Relaxed crystal structures

Ce3Co2Pd2P4 (Immm), relaxed in r2SCAN:
{"group": "Immm", "cell": {"a": 3.969, "b": 4.047, "c": 23.97}, "sites": [["Ce", "2a", 0, 0, 0], ["Ce", "4j", 0.5, 0, 0.3452], ["Co", "4i", 0, 0, 0.2494], ["Pd", "4j", 0.5, 0, 0.101], ["P", "4i", 0, 0, 0.452], ["P", "4j", 0.5, 0, 0.2028]]}

CeCo5P3 (Cmcm), relaxed in r2SCAN:
{"group": "Cmcm", "cell": {"a": 3.578, "b": 11.35, "c": 11.282}, "sites": [["Ce", "4c", 0, 0.1603, 0.25], ["Co", "8f", 0, 0.4488, 0.1438], ["Co", "8f", 0, 0.8018, 0.0691], ["Co", "4a", 0, 0, 0], ["P", "8f", 0, 0.6176, 0.0376], ["P", "4c", 0, 0.8876, 0.25]]}

CeCo4PdP3 (Cmcm), relaxed in r2SCAN:
{"group": "Cmcm", "cell": {"a": 3.743, "b": 11.931, "c": 11.217}, "sites": [["Ce", "4c", 0, 0.1618, 0.25], ["Co", "8f", 0, 0.4441, 0.1501], ["Co", "8f", 0, 0.8016, 0.0681], ["Pd", "4a", 0, 0, 0], ["P", "8f", 0, 0.627, 0.0377], ["P", "4c", 0, 0.8763, 0.25]]}

CeCo3P2 (P6/mmm), relaxed in r2SCAN:
{"group": "P6/mmm", "cell": {"a": 5.339, "c": 3.329}, "sites": [["Ce", "1a", 0, 0, 0], ["P", "2c", "1/3", "2/3", 0], ["Co", "3g", 0.5, 0, 0.5]]}

CeCo2P4 (I4/mmm), relaxed in r2SCAN:
{"group": "I4/mmm", "cell": {"a": 6.543, "c": 5.258}, "sites": [["Ce", "2a", 0, 0, 0], ["Co", "4d", 0, 0.5, 0.25], ["P", "8j", 0.2591, 0.5, 0]]}

CePd2P2 (I4/mmm), relaxed in r2SCAN:
{"group": "I4/mmm", "cell": {"a": 4.13, "c": 10.057}, "sites": [["Ce", "2a", 0, 0, 0], ["Pd", "4d", 0, 0.5, 0.25], ["P", "4e", 0, 0, 0.3885]]}

CeCo5P3 (Cmcm), relaxed in PBE:
{"group": "Cmcm", "cell": {"a": 3.595, "b": 11.387, "c": 11.337}, "sites": [["Ce", "4c", 0, 0.1588, 0.25], ["Co", "8f", 0, 0.4465, 0.1422], ["Co", "8f", 0, 0.8009, 0.0704], ["Co", "4a", 0, 0, 0], ["P", "8f", 0, 0.617, 0.04], ["P", "4c", 0, 0.8887, 0.25]]}
